Relaxed point defects in ScGa7N8 (Cm)

Each is one defect in a periodic cell, named by the atoms that it adds and removes. Nearby atoms may have rearranged, and its site needn't be the most stable one. Unless it was free, the lattice is the bulk crystal's, which may come from another functional.

Hf in place of one Ga atom (Ga27HfN32Sc4, charge +1), loosely relaxed in r2SCAN:
64
Lattice="-5.2125 6.4452 5.5856 5.2125 6.4452 -5.5856 -5.2211 6.4452 -5.5887" pbc="T T T"
Ga 0.006 11.264 -8.374
Ga -2.618 9.692 -7.51
N -0.679 9.668 -7.52
Ga -2.63 16.116 -7.457
Ga -2.567 12.889 -7.442
N -0.605 12.878 -7.431
N 2.031 6.452 -5.581
Sc 0.048 9.688 -5.61
N 2.111 9.657 -5.588
N -3.235 9.758 -5.626
N -3.156 12.913 -5.592
Ga -5.202 16.1 -5.556
N -3.216 16.101 -5.576
N -0.613 7.999 -4.612
N -5.785 8.107 -4.607
Hf -2.653 8.059 -4.616
Ga 2.669 8.065 -4.632
N -5.859 11.222 -4.601
Ga -2.578 11.346 -4.632
N -0.64 11.332 -4.617
Ga -2.584 14.493 -4.632
N -5.868 14.561 -4.603
N -5.866 17.642 -4.596
N -3.242 4.823 -2.776
Ga 0.009 4.857 -2.794
N 1.968 4.863 -2.791
Ga 0.039 8.043 -2.766
N 1.995 8.046 -2.793
Ga -5.203 11.257 -2.791
N -3.241 11.263 -2.784
Ga 0.008 11.29 -2.801
Ga -5.208 14.519 -2.795
N -3.248 14.518 -2.788
Ga -5.248 8.067 -2.744
N -3.273 8.07 -2.658
N -0.689 12.887 -1.97
Ga -2.555 3.214 -1.869
N -0.594 3.225 -1.872
N -0.678 6.451 -1.942
N -5.905 9.677 -1.933
N -0.59 9.668 -1.85
Ga -7.773 12.868 -1.908
N -5.809 12.889 -1.858
Ga -2.627 12.898 -1.893
Ga -2.616 6.414 -1.817
Ga -2.552 9.703 -1.803
Ga -0.019 3.251 -0.001
Ga -5.197 6.447 0.028
N -3.211 6.434 0.04
Sc -0.003 6.449 -0.001
Sc -5.225 9.671 0.001
N -3.155 9.677 0.025
N -8.401 12.821 -0.043
Sc -0.061 12.842 -0.037
Ga -5.164 12.872 0.001
Ga -2.576 4.815 0.961
N -5.854 7.993 0.979
Ga -2.587 8.069 0.959
Ga -7.801 11.246 0.961
Ga -2.586 11.271 0.96
N -5.86 11.358 0.977
N -3.245 4.833 2.796
Ga -5.201 8.04 2.789
N -3.238 8.044 2.813

Hf in place of one Ga atom (Ga27HfN32Sc4, charge -1), loosely relaxed in r2SCAN:
64
Lattice="-5.2125 6.4452 5.5856 5.2125 6.4452 -5.5856 -5.2211 6.4452 -5.5887" pbc="T T T"
Ga -0.003 11.163 -8.441
N -0.775 12.677 -7.61
N -0.696 9.63 -7.53
Ga -2.633 9.669 -7.463
Ga -2.668 12.839 -7.455
Ga -2.682 16.151 -7.439
N 2.006 6.449 -5.559
Sc -5.22 6.451 -5.574
N -3.147 6.46 -5.587
Ga 0.018 6.453 -5.565
N -3.174 9.699 -5.564
N 2.051 9.683 -5.571
Sc -0.016 9.773 -5.601
N -3.206 12.921 -5.583
N -3.245 16.124 -5.566
Ga -5.167 9.701 -5.546
Ga -2.539 8.059 -4.662
N -0.609 11.506 -4.662
N -5.86 17.636 -4.66
N -0.6 8.047 -4.644
Ga 2.623 8.083 -4.643
N -5.857 8.159 -4.627
N -5.82 11.213 -4.57
Ga -2.551 11.357 -4.64
Ga -2.637 14.512 -4.589
N -5.84 14.582 -4.601
N -3.246 4.813 -2.786
Ga -0.021 4.829 -2.83
N 1.921 4.803 -2.802
N -3.167 8.051 -2.808
Ga 0.016 8.059 -2.824
N 1.984 8.058 -2.78
Ga -5.196 11.305 -2.765
N -3.227 11.272 -2.777
Ga 0 11.349 -2.836
Ga -5.216 14.503 -2.776
N -3.276 14.512 -2.734
Hf -5.225 7.998 -2.599
N -0.647 6.457 -1.984
Ga -2.582 6.421 -1.855
N -0.586 9.681 -1.904
N -5.976 9.783 -1.916
Ga -7.781 12.894 -1.859
Ga -2.62 12.895 -1.852
N -0.683 12.885 -1.893
Ga -2.56 3.221 -1.839
N -0.603 3.267 -1.795
Ga -2.544 9.673 -1.845
N -5.821 12.907 -1.846
Ga -5.123 6.729 -0.055
N -3.059 6.411 0.046
Sc -0.062 6.449 -0.013
Sc -5.199 9.548 0.009
N -3.114 9.676 0.008
Ga 0.009 9.665 -0.02
Ga -7.782 11.29 0.941
N -5.857 11.35 0.942
Ga -2.544 4.807 0.985
Ga -2.563 8.071 0.96
Ga -2.583 11.269 0.957
N -5.968 8.1 1.193
N -3.26 4.868 2.808
N -3.25 8.045 2.817
Ga -5.219 8.07 2.895

Hf in place of one Ga atom (Ga27HfN32Sc4, charge +1), relaxed in HSE06:
64
Lattice="-5.2125 6.4452 5.5856 5.2125 6.4452 -5.5856 -5.2211 6.4452 -5.5887" pbc="T T T"
Ga 0.011 11.213 -8.384
N -0.686 9.65 -7.528
Ga -2.627 9.66 -7.473
N -0.627 12.807 -7.396
Ga -2.609 12.853 -7.423
Ga -2.67 16.144 -7.439
N -3.15 6.452 -5.593
Ga 0.017 6.452 -5.569
Ga -5.19 9.697 -5.619
N -3.207 9.667 -5.582
Sc -0.007 9.674 -5.6
N 2.063 9.676 -5.597
N -3.163 12.888 -5.575
Ga -5.201 16.111 -5.555
N -3.215 16.12 -5.563
Ga -2.554 8.046 -4.663
N -5.879 8.123 -4.691
Ga 2.584 8.067 -4.67
N -0.616 8.001 -4.599
N -5.853 11.203 -4.602
Ga -2.589 11.289 -4.63
N -0.647 11.33 -4.594
Ga -2.588 14.49 -4.634
N -5.861 14.571 -4.605
N -5.854 17.674 -4.61
N -3.243 4.827 -2.781
N 1.97 4.836 -2.788
Ga 0.011 4.862 -2.793
Ga 0.029 8.043 -2.786
N 2.024 8.044 -2.78
Hf -5.246 8.061 -2.784
N -3.199 8.072 -2.784
Ga -5.198 11.316 -2.792
N -3.241 11.263 -2.78
Ga 0.012 11.292 -2.796
Ga -5.203 14.519 -2.795
N -3.24 14.516 -2.788
N -0.683 12.89 -1.968
Ga -2.56 3.221 -1.868
N -0.595 3.232 -1.88
Ga -2.589 6.422 -1.86
N -0.655 6.455 -1.932
N -5.914 9.738 -1.898
N -0.571 9.666 -1.85
Ga -7.776 12.9 -1.869
N -5.812 12.908 -1.856
Ga -2.623 12.895 -1.887
Ga -2.528 9.694 -1.842
Sc 0.003 12.87 -0.06
N -3.2 6.443 0.013
Sc -0.01 6.45 0.01
Sc -5.214 9.707 0.044
N -3.145 9.671 -0.002
N -3.209 12.883 -0.001
Ga -5.188 6.424 0.069
Ga -2.578 4.815 0.957
N -5.852 7.998 0.961
Ga -2.582 8.072 0.956
Ga -7.805 11.303 0.956
Ga -2.578 11.272 0.954
N -5.865 11.373 0.992
N -3.239 4.855 2.801
Ga -5.204 8.043 2.783
N -3.244 8.044 2.799

Hf in place of one Ga atom (Ga27HfN32Sc4, atomic moments summing to 0.6 μB), loosely relaxed in HSE06:
64
Lattice="-5.2125 6.4452 5.5856 5.2125 6.4452 -5.5856 -5.2211 6.4452 -5.5887" pbc="T T T"
Ga 0.02 11.217 -8.389
Ga -2.623 9.663 -7.475
N -0.681 9.653 -7.531
N -0.631 12.796 -7.389
Ga -2.609 12.858 -7.427
Ga -2.671 16.145 -7.444
Ga 0.029 6.454 -5.573
Ga -5.178 9.704 -5.62
N -3.196 9.669 -5.581
Sc 0.004 9.679 -5.603
N 2.067 9.679 -5.598
Sc -5.218 12.9 -5.584
N -3.157 12.891 -5.574
Ga -5.189 16.113 -5.565
N -3.205 16.12 -5.563
Ga -2.548 8.044 -4.666
N -5.872 8.13 -4.693
Ga 2.591 8.071 -4.668
N -0.61 8.003 -4.605
N -5.844 11.21 -4.606
Ga -2.582 11.292 -4.63
N -0.641 11.337 -4.597
Ga -2.58 14.493 -4.632
N -5.854 14.575 -4.608
N -5.847 17.671 -4.616
N -3.236 4.824 -2.783
N 1.974 4.837 -2.789
Ga 0.018 4.859 -2.795
Ga 0.032 8.048 -2.788
N 2.02 8.046 -2.783
Hf -5.228 8.052 -2.769
N -3.182 8.07 -2.786
Ga -5.193 11.323 -2.794
N -3.237 11.266 -2.782
Ga 0.017 11.294 -2.793
Ga -5.196 14.519 -2.796
N -3.238 14.517 -2.788
N -0.679 12.894 -1.965
Ga -2.554 3.22 -1.869
N -0.591 3.234 -1.877
Ga -2.587 6.419 -1.859
N -0.651 6.455 -1.936
N -5.916 9.748 -1.901
N -0.573 9.668 -1.853
Ga -7.773 12.898 -1.873
N -5.81 12.912 -1.854
Ga -2.62 12.898 -1.887
Ga -2.529 9.694 -1.84
N -3.189 6.443 0.016
Sc -5.199 9.699 0.038
N -3.138 9.674 0.004
N -8.357 12.895 -0.01
N -3.199 12.886 -0.001
Ga -5.173 6.433 0.067
Ga -2.57 4.816 0.957
N -5.846 8 0.968
Ga -2.576 8.073 0.957
Ga -7.796 11.301 0.954
Ga -2.572 11.276 0.955
N -5.855 11.372 0.986
N -3.239 4.858 2.797
Ga -5.195 8.048 2.788
N -3.238 8.046 2.799
Sc -5.197 6.425 5.529

Hf in place of one Ga atom (Ga27HfN32Sc4, charge -1), loosely relaxed in HSE06:
64
Lattice="-5.2125 6.4452 5.5856 5.2125 6.4452 -5.5856 -5.2211 6.4452 -5.5887" pbc="T T T"
Ga -0.004 11.164 -8.441
N -0.773 12.676 -7.608
N -0.694 9.63 -7.53
Ga -2.632 9.67 -7.466
Ga -2.667 12.84 -7.454
Ga -2.68 16.151 -7.437
Ga 0.017 6.449 -5.567
Sc -5.218 6.452 -5.574
N -3.145 6.458 -5.587
N 2.006 6.45 -5.561
N -3.174 9.698 -5.569
N 2.052 9.684 -5.569
Sc -0.015 9.769 -5.601
N -3.209 12.919 -5.582
N -3.248 16.125 -5.567
Ga -5.169 9.704 -5.544
Ga -2.541 8.059 -4.667
N -0.61 11.5 -4.661
N -5.859 17.638 -4.66
N -0.602 8.042 -4.644
Ga 2.622 8.083 -4.643
N -5.857 8.159 -4.632
N -5.822 11.216 -4.571
Ga -2.555 11.355 -4.641
Ga -2.637 14.511 -4.593
N -5.842 14.584 -4.601
N -3.244 4.814 -2.785
Ga -0.019 4.831 -2.83
N 1.923 4.806 -2.801
N -3.16 8.05 -2.812
Ga 0.017 8.058 -2.825
N 1.986 8.059 -2.78
Ga -5.198 11.305 -2.767
N -3.226 11.274 -2.776
Ga 0 11.351 -2.834
Ga -5.216 14.506 -2.777
N -3.275 14.513 -2.737
Hf -5.221 7.993 -2.597
N -0.646 6.457 -1.983
Ga -2.582 6.422 -1.851
N -0.587 9.681 -1.905
N -5.973 9.781 -1.919
Ga -7.784 12.895 -1.86
Ga -2.622 12.897 -1.854
N -0.683 12.886 -1.89
Ga -2.562 3.221 -1.838
N -0.605 3.268 -1.795
Ga -2.547 9.674 -1.844
N -5.822 12.908 -1.85
Ga -5.124 6.732 -0.054
N -3.054 6.411 0.049
Sc -0.063 6.449 -0.011
Sc -5.197 9.538 0.008
N -3.108 9.68 0.013
Ga 0.007 9.665 -0.019
Ga -7.783 11.288 0.942
N -5.857 11.35 0.945
Ga -2.546 4.808 0.986
Ga -2.566 8.073 0.96
Ga -2.582 11.273 0.959
N -5.97 8.095 1.196
N -3.26 4.867 2.81
N -3.25 8.047 2.818
Ga -5.222 8.071 2.894

Sn in place of one Sc atom (Ga28N32Sc3Sn, charge +1), loosely relaxed in r2SCAN:
64
Lattice="-5.2125 6.4452 5.5856 5.2125 6.4452 -5.5856 -5.2211 6.4452 -5.5887" pbc="T T T"
Ga 0.016 11.266 -8.359
Ga -2.622 9.67 -7.467
N -0.68 9.674 -7.538
Ga -2.622 16.11 -7.467
Ga -2.567 12.89 -7.444
N -0.596 12.89 -7.446
Ga 0.013 6.445 -5.568
N 2.004 6.445 -5.574
Ga -5.187 9.686 -5.583
N -3.206 9.666 -5.579
Sc -0.011 9.674 -5.597
N 2.065 9.664 -5.587
N -3.158 12.89 -5.592
Ga -5.187 16.094 -5.583
N -3.205 16.114 -5.578
N -0.64 7.993 -4.609
N -5.85 8.101 -4.623
Ga -2.57 8.068 -4.62
Ga 2.604 8.068 -4.633
N -5.857 11.201 -4.607
Ga -2.588 11.298 -4.635
N -0.642 11.351 -4.6
Ga -2.588 14.482 -4.634
N -5.857 14.58 -4.607
N -5.85 17.679 -4.623
N -3.24 4.822 -2.785
N 1.978 4.847 -2.785
Ga 0.013 4.855 -2.79
Ga 0.013 8.035 -2.79
N 1.978 8.044 -2.785
Ga -5.196 8.07 -2.773
N -3.24 8.068 -2.785
Ga -5.2 11.258 -2.794
N -3.235 11.27 -2.781
Ga 0.022 11.275 -2.802
Ga -5.2 14.522 -2.794
N -3.235 14.511 -2.78
N -5.893 9.661 -1.952
Ga -2.559 3.22 -1.857
N -0.592 3.221 -1.857
Ga -2.615 6.445 -1.874
N -0.674 6.445 -1.939
Ga -2.559 9.67 -1.858
N -0.592 9.669 -1.857
Ga -7.759 12.89 -1.893
N -5.807 12.89 -1.862
Ga -2.644 12.89 -1.871
N -0.663 12.89 -1.913
Ga -5.188 6.445 0.021
N -3.199 6.445 0.011
Sc -0.011 6.445 0.002
Sc -5.223 9.661 -0.011
N -3.147 9.671 -0.002
Sn -10.411 12.89 -0.006
N -8.363 12.89 -0.006
Ga -2.581 4.818 0.95
Ga -2.581 8.072 0.95
N -5.855 7.984 0.986
Ga -7.783 11.267 0.966
N -5.853 11.342 0.977
Ga -2.609 11.267 0.953
N -3.235 4.846 2.806
N -3.235 8.043 2.806
Ga -5.19 8.06 2.784

Sn in place of one Sc atom (Ga28N32Sc3Sn, charge -1), loosely relaxed in r2SCAN:
64
Lattice="-5.2125 6.4452 5.5856 5.2125 6.4452 -5.5856 -5.2211 6.4452 -5.5887" pbc="T T T"
Ga -0.007 11.27 -8.399
N -0.685 9.663 -7.55
Ga -2.622 9.65 -7.461
Ga -2.546 12.89 -7.429
N -0.58 12.89 -7.433
Ga -0.224 6.445 -5.564
N 1.869 6.445 -5.574
Ga -5.211 9.62 -5.561
N -3.212 9.653 -5.569
Sc 0.015 9.708 -5.61
N 2.07 9.678 -5.599
N -3.155 12.89 -5.581
N -3.212 16.127 -5.569
Ga -5.211 16.16 -5.561
Ga 2.542 8.039 -4.64
N -5.953 8.101 -4.601
Ga -2.495 8.069 -4.62
N -5.853 11.186 -4.644
Ga -2.581 11.289 -4.634
N -0.64 11.362 -4.601
Ga -2.581 14.491 -4.634
N -5.853 14.595 -4.644
N -5.953 17.679 -4.601
N -0.532 8.125 -4.524
N -3.244 4.821 -2.796
Ga -5.219 8.065 -2.813
N -3.244 8.068 -2.796
Ga -5.183 11.243 -2.838
N -3.234 11.242 -2.795
Ga -0.007 11.314 -2.776
Ga -5.183 14.537 -2.838
N -3.233 14.539 -2.795
Ga 0.044 4.826 -2.734
N 1.992 4.848 -2.742
N 1.992 8.042 -2.742
Ga 0.044 8.063 -2.734
N -5.897 9.672 -1.964
N -5.728 12.89 -2.017
Ga -2.551 3.224 -1.861
Ga -2.62 6.445 -1.891
N -0.677 6.445 -1.931
Ga -7.834 9.685 -1.875
Ga -2.55 9.665 -1.861
Ga -7.701 12.89 -1.908
N -0.776 12.89 -1.937
N -0.589 3.199 -1.834
N -0.589 9.69 -1.834
Ga -2.711 12.89 -1.847
Ga -5.18 6.445 0.025
N -3.191 6.445 0.005
Sc -0.009 6.445 0.005
Sc -5.198 9.627 -0.025
N -3.142 9.657 -0.013
Sn -10.29 12.89 -0.017
N -7.507 12.89 -0.016
Ga -2.573 4.812 0.947
Ga -2.573 8.078 0.947
Ga -2.671 11.297 0.946
N -5.852 7.973 0.984
Ga -7.707 11.266 0.966
N -5.744 11.21 1.062
N -3.246 4.856 2.795
Ga -5.22 8.021 2.809
N -3.246 8.034 2.795

Sn in place of one Sc atom (Ga28N32Sc3Sn, charge +1), loosely relaxed in HSE06:
64
Lattice="-5.2125 6.4452 5.5856 5.2125 6.4452 -5.5856 -5.2211 6.4452 -5.5887" pbc="T T T"
Ga 0.018 11.269 -8.358
Ga -2.623 9.669 -7.467
N -0.679 9.677 -7.539
Ga -2.623 16.111 -7.467
Ga -2.569 12.89 -7.446
N -0.598 12.89 -7.444
N -3.149 6.445 -5.587
Ga 0.015 6.445 -5.57
N 2.005 6.445 -5.576
Ga -5.185 9.686 -5.583
N -3.203 9.666 -5.578
Sc -0.008 9.674 -5.597
N 2.067 9.665 -5.586
N -3.157 12.89 -5.592
Ga -5.186 16.094 -5.584
N -3.204 16.114 -5.579
N -0.64 7.992 -4.61
N -5.852 8.104 -4.621
Ga -2.57 8.07 -4.618
Ga 2.6 8.066 -4.635
N -5.856 11.199 -4.606
Ga -2.588 11.299 -4.635
N -0.641 11.351 -4.597
Ga -2.588 14.482 -4.635
N -5.856 14.581 -4.606
N -5.853 17.676 -4.62
N -3.238 4.823 -2.785
N 1.98 4.844 -2.786
Ga 0.014 4.854 -2.79
Ga 0.014 8.036 -2.79
N 1.98 8.045 -2.786
Ga -5.195 8.066 -2.772
N -3.238 8.068 -2.785
Ga -5.202 11.259 -2.792
N -3.235 11.268 -2.783
Ga 0.023 11.274 -2.799
Ga -5.202 14.521 -2.792
N -3.235 14.512 -2.783
N -5.891 9.658 -1.954
Ga -2.56 3.22 -1.858
N -0.593 3.221 -1.856
Ga -2.615 6.445 -1.875
N -0.671 6.445 -1.939
Ga -2.56 9.67 -1.858
N -0.593 9.668 -1.856
Ga -7.765 12.89 -1.891
N -5.813 12.89 -1.86
Ga -2.652 12.89 -1.874
N -0.668 12.89 -1.916
Ga -5.187 6.445 0.022
N -3.198 6.445 0.01
Sc -0.009 6.445 0.002
Sc -5.221 9.661 -0.012
N -3.146 9.669 -0.001
Sn -10.411 12.89 -0.008
Ga -2.581 4.82 0.95
N -5.853 7.984 0.988
Ga -2.582 8.07 0.95
Ga -7.783 11.265 0.967
N -5.852 11.343 0.976
Ga -2.613 11.268 0.951
N -3.234 4.847 2.805
N -3.234 8.043 2.805
Ga -5.19 8.061 2.786

Sn in place of one Sc atom (Ga28N32Sc3Sn, atomic moments summing to 0.6 μB), relaxed in HSE06:
64
Lattice="-5.2125 6.4452 5.5856 5.2125 6.4452 -5.5856 -5.2211 6.4452 -5.5887" pbc="T T T"
Ga 0.026 11.273 -8.365
Ga -2.612 9.669 -7.466
N -0.668 9.676 -7.536
Ga -2.555 12.89 -7.444
N -0.587 12.89 -7.437
Ga 0.013 6.445 -5.572
N 2 6.445 -5.574
Ga -5.174 9.674 -5.582
N -3.191 9.671 -5.577
Sc 0.006 9.673 -5.597
N 2.073 9.664 -5.588
Sc -5.212 12.89 -5.59
N -3.144 12.89 -5.589
Ga -5.174 16.107 -5.582
N -3.191 16.11 -5.577
N -0.625 7.999 -4.606
N -5.852 8.104 -4.619
Ga -2.559 8.066 -4.621
Ga 2.611 8.064 -4.633
N -5.841 11.201 -4.614
Ga -2.572 11.299 -4.632
N -0.625 11.349 -4.597
Ga -2.572 14.481 -4.632
N -5.841 14.579 -4.614
N -5.852 17.676 -4.619
N -3.229 4.82 -2.784
N 1.986 4.847 -2.781
Ga 0.024 4.852 -2.787
Ga 0.024 8.038 -2.787
N 1.986 8.043 -2.781
Ga -5.187 8.063 -2.78
N -3.229 8.07 -2.784
Ga -5.192 11.257 -2.797
N -3.23 11.267 -2.784
Ga 0.033 11.279 -2.79
Ga -5.192 14.524 -2.797
N -3.23 14.514 -2.784
N -5.88 9.659 -1.951
Ga -2.549 3.219 -1.858
N -0.583 3.223 -1.856
Ga -2.608 6.445 -1.878
N -0.665 6.445 -1.937
Ga -7.825 9.666 -1.881
Ga -2.549 9.671 -1.858
N -0.583 9.667 -1.856
Ga -7.751 12.89 -1.891
N -5.797 12.89 -1.871
Ga -2.643 12.89 -1.871
N -0.669 12.89 -1.919
Ga -5.174 6.445 0.025
N -3.186 6.445 0.01
Sc -5.206 9.662 -0.012
N -3.139 9.671 -0.003
Sn -10.383 12.89 -0.008
N -8.324 12.89 -0.004
Ga -2.567 4.816 0.947
Ga -2.567 8.074 0.947
N -5.838 7.986 0.988
Ga -7.772 11.269 0.965
N -5.837 11.336 0.98
Ga -2.602 11.271 0.953
N -3.222 4.845 2.8
N -3.222 8.045 2.8
Ga -5.18 8.056 2.796

Sn in place of one Sc atom (Ga28N32Sc3Sn, charge -1), relaxed in HSE06:
64
Lattice="-5.2125 6.4452 5.5856 5.2125 6.4452 -5.5856 -5.2211 6.4452 -5.5887" pbc="T T T"
Ga -0.008 11.272 -8.402
Ga -2.622 9.653 -7.461
N -0.682 9.666 -7.548
Ga -2.552 12.89 -7.43
N -0.585 12.89 -7.434
Ga -0.221 6.445 -5.564
N 1.881 6.445 -5.576
Ga -5.21 9.618 -5.563
N -3.21 9.654 -5.571
Sc 0.014 9.708 -5.609
N 2.069 9.68 -5.6
N -3.154 12.89 -5.578
N -3.21 16.126 -5.571
Ga -5.21 16.162 -5.563
Ga 2.538 8.04 -4.641
N -5.958 8.1 -4.603
Ga -2.498 8.065 -4.624
N -5.851 11.184 -4.644
Ga -2.58 11.288 -4.632
N -0.637 11.363 -4.599
Ga -2.58 14.492 -4.632
N -5.851 14.597 -4.644
N -5.958 17.681 -4.603
N -0.534 8.122 -4.525
N -3.245 4.825 -2.799
Ga -5.221 8.063 -2.817
N -3.245 8.065 -2.798
Ga -5.184 11.243 -2.835
N -3.233 11.242 -2.795
Ga -0.005 11.313 -2.773
Ga -5.184 14.537 -2.835
N -3.233 14.538 -2.795
Ga 0.042 4.828 -2.737
N 1.989 4.848 -2.744
N 1.989 8.042 -2.744
Ga 0.042 8.061 -2.737
N -5.894 9.669 -1.962
N -5.728 12.89 -2.018
Ga -2.553 3.226 -1.864
Ga -2.622 6.445 -1.889
N -0.676 6.445 -1.925
Ga -7.834 9.681 -1.876
Ga -2.553 9.664 -1.864
Ga -7.701 12.89 -1.903
N -0.775 12.89 -1.934
N -0.59 3.2 -1.834
N -0.59 9.689 -1.834
Ga -2.71 12.89 -1.849
Ga -5.181 6.445 0.025
N -3.191 6.445 0.007
Sc -0.007 6.445 0.007
Sc -5.199 9.627 -0.023
N -3.144 9.655 -0.014
Sn -10.282 12.89 -0.016
N -7.5 12.89 -0.016
Ga -2.573 4.812 0.949
Ga -2.573 8.078 0.949
Ga -2.674 11.295 0.945
N -5.85 7.972 0.987
Ga -7.711 11.27 0.962
N -5.746 11.212 1.061
N -3.243 4.855 2.797
Ga -5.217 8.022 2.812
N -3.243 8.035 2.797

Ge in place of one Ga atom (Ga27GeN32Sc4, charge -1), loosely relaxed in r2SCAN:
64
Lattice="-5.2125 6.4452 5.5856 5.2125 6.4452 -5.5856 -5.2211 6.4452 -5.5887" pbc="T T T"
Ga 0.016 11.238 -8.348
Ga -2.661 9.683 -7.461
N -0.71 9.651 -7.506
Ga -2.528 12.878 -7.41
N -0.576 12.866 -7.431
N -3.225 6.519 -5.569
Sc 5.095 6.481 -5.57
N -3.408 9.744 -5.633
N 2.064 9.754 -5.636
N -3.146 12.889 -5.565
Ga 0.012 12.864 -5.556
Ga -5.177 16.11 -5.562
Sc -0.052 9.561 -5.535
N -3.197 16.155 -5.541
Ge -2.545 8.19 -4.697
N 0.336 7.871 -4.554
N -5.993 8.142 -4.598
Ga 2.382 8.051 -4.612
N -5.898 11.256 -4.586
Ga -2.607 11.272 -4.65
N -0.654 11.312 -4.603
Ga -2.588 14.503 -4.631
N -5.841 14.555 -4.605
N -5.816 17.632 -4.58
N -3.244 4.842 -2.792
Ga 0 4.867 -2.807
N 1.972 4.864 -2.8
Ga -5.276 8.075 -2.816
N -3.302 8.076 -2.824
N -3.235 11.249 -2.808
Ga -5.197 11.275 -2.799
Ga 0.024 11.275 -2.795
Ga -5.213 14.513 -2.775
N -3.247 14.51 -2.781
Ga 0.129 8.017 -2.715
N 2.093 8.065 -2.599
N -0.629 12.892 -1.977
Ga -2.579 3.244 -1.873
N -0.623 3.227 -1.904
Ga -2.648 6.464 -1.888
N -0.704 6.45 -1.939
N -5.85 9.697 -1.92
Ga -2.561 9.653 -1.878
N -0.587 9.651 -1.852
Ga -2.564 12.865 -1.937
Ga -7.785 9.703 -1.824
Ga -7.788 12.911 -1.836
N -5.809 12.887 -1.838
N -3.038 12.752 -0.087
Ga -0.136 3.234 0.014
Sc 0.006 6.436 -0.011
N -3.219 6.468 0.007
N -3.13 9.635 -0.01
Sc -5.2 9.662 0.007
Ga -5.038 12.799 -0.016
Ga -2.527 11.215 0.947
Ga -2.609 4.841 0.95
N -5.857 7.983 0.967
Ga -2.566 8.057 0.95
Ga -7.816 11.355 0.956
N -5.867 11.35 0.962
N -3.229 4.856 2.826
Ga -5.192 8.049 2.779
N -3.23 8.053 2.795

Ge in place of one Ga atom (Ga55GeN64Sc8, charge +1), relaxed in r2SCAN:
128
Lattice="-10.4336 -6.4452 -0.0031 10.4336 -6.4452 0.0031 0.0086 -6.4452 11.1743" pbc="T T T"
Ga 0.025 -9.65 0.016
N 2.004 -9.669 0.012
Ga -5.203 -6.446 0.02
N -3.212 -6.445 0.01
Ga 5.235 -6.444 0.02
N 7.235 -6.442 0.012
Ga 0.02 -3.228 0.018
N 2.008 -3.223 0.009
Ga 2.63 -11.295 0.929
Ga -2.586 -8.067 0.95
Ga 7.85 -8.072 0.95
Ga -7.797 -8.048 0.944
Ga 2.638 -8.04 0.948
Ga 2.634 -4.847 0.95
Ga -2.605 -11.269 0.954
N -0.623 -11.216 1.039
N -0.641 -8.126 0.989
N -5.856 -7.992 0.982
N 4.579 -7.991 0.984
N -5.874 -4.9 0.988
N 4.579 -4.897 0.983
Ga -2.585 -4.821 0.95
N -0.642 -4.768 0.986
N -0.638 -1.673 0.976
N -3.243 -11.289 2.8
Ge 0.008 -11.26 2.797
N 1.915 -11.267 2.802
N -8.459 -8.067 2.797
Ga 0.024 -8.058 2.789
N 1.977 -8.068 2.802
Ga -5.208 -8.039 2.796
N -3.235 -8.048 2.804
Ga 5.227 -8.039 2.798
N 7.197 -8.042 2.803
Ga -5.204 -4.85 2.796
N -3.242 -4.845 2.801
Ga 0.015 -4.815 2.797
N 1.978 -4.822 2.802
Ga 5.218 -4.849 2.799
Ga 0.022 -1.64 2.78
N -0.656 -9.716 3.625
N -5.906 -6.439 3.644
N -0.676 -3.21 3.649
Ga -2.584 -12.887 3.719
Ga 2.595 -12.908 3.719
N -0.581 -12.837 3.699
Ga -7.774 -9.671 3.724
N -5.808 -9.665 3.729
Ga -2.643 -9.671 3.71
N 4.612 -9.671 3.728
Ga 7.812 -9.668 3.713
Ga 2.657 -9.648 3.736
N -0.593 -6.454 3.733
Ga -2.561 -6.443 3.725
Ga 2.599 -6.44 3.715
N 4.543 -6.445 3.654
Sc 0.004 -16.11 5.586
Sc -5.213 -12.889 5.587
N -3.132 -12.887 5.574
Ga 0.03 -12.878 5.631
N 2.008 -12.887 5.595
Sc 5.216 -12.887 5.586
N -8.359 -9.666 5.579
Ga -5.195 -9.666 5.609
N -3.195 -9.666 5.592
Sc -0.002 -9.658 5.603
N 2.063 -9.667 5.584
Ga 5.236 -9.668 5.612
N 7.225 -9.666 5.596
N -3.146 -6.442 5.579
Ga 0.024 -6.44 5.613
N 2.011 -6.444 5.598
Ga -2.582 -14.489 6.536
Ga 2.641 -14.517 6.541
Ga -7.793 -11.264 6.535
Ga -2.579 -11.29 6.541
Ga 2.639 -11.264 6.544
Ga 7.853 -11.289 6.539
Ga 2.639 -8.065 6.542
Ga -2.585 -8.036 6.54
N -0.637 -14.428 6.561
N -0.633 -11.333 6.573
N -5.85 -11.212 6.569
N 4.577 -11.214 6.572
N -5.851 -8.118 6.569
N 4.58 -8.121 6.571
N -0.64 -7.986 6.572
N -0.637 -4.894 6.57
N -3.233 -14.514 8.387
Ga 0.018 -14.483 8.384
N 1.98 -14.491 8.388
N -8.451 -11.291 8.385
Ga -5.2 -11.261 8.385
N -3.235 -11.268 8.387
Ga 0.02 -11.295 8.393
N 1.982 -11.291 8.39
Ga 5.233 -11.262 8.386
N 7.197 -11.267 8.389
Ga -5.2 -8.072 8.385
N -3.236 -8.068 8.388
Ga 5.235 -8.073 8.387
Ga 0.017 -8.041 8.387
N 1.98 -8.045 8.389
Ga 0.022 -4.851 8.381
N -0.673 -12.891 9.237
N -5.889 -9.667 9.238
N 4.547 -9.667 9.239
N -0.673 -6.443 9.235
Ga -2.555 -16.115 9.307
N -0.587 -16.119 9.325
Ga 2.603 -16.113 9.292
Ga -7.769 -12.891 9.303
N -5.806 -12.89 9.316
Ga -2.618 -12.891 9.296
Ga 2.664 -12.891 9.312
N 4.629 -12.89 9.319
Ga 7.815 -12.889 9.293
Ga -2.556 -9.668 9.309
N -0.59 -9.667 9.318
Ga 2.603 -9.668 9.297
N -3.125 -16.119 11.172
N -8.367 -12.895 11.165
Sc 0.004 -12.888 11.172
N 2.075 -12.892 11.17
Sc -5.212 -9.67 11.172
N -3.139 -9.668 11.169
Sc 5.227 -9.667 11.171
Sc 0.002 -6.455 11.159
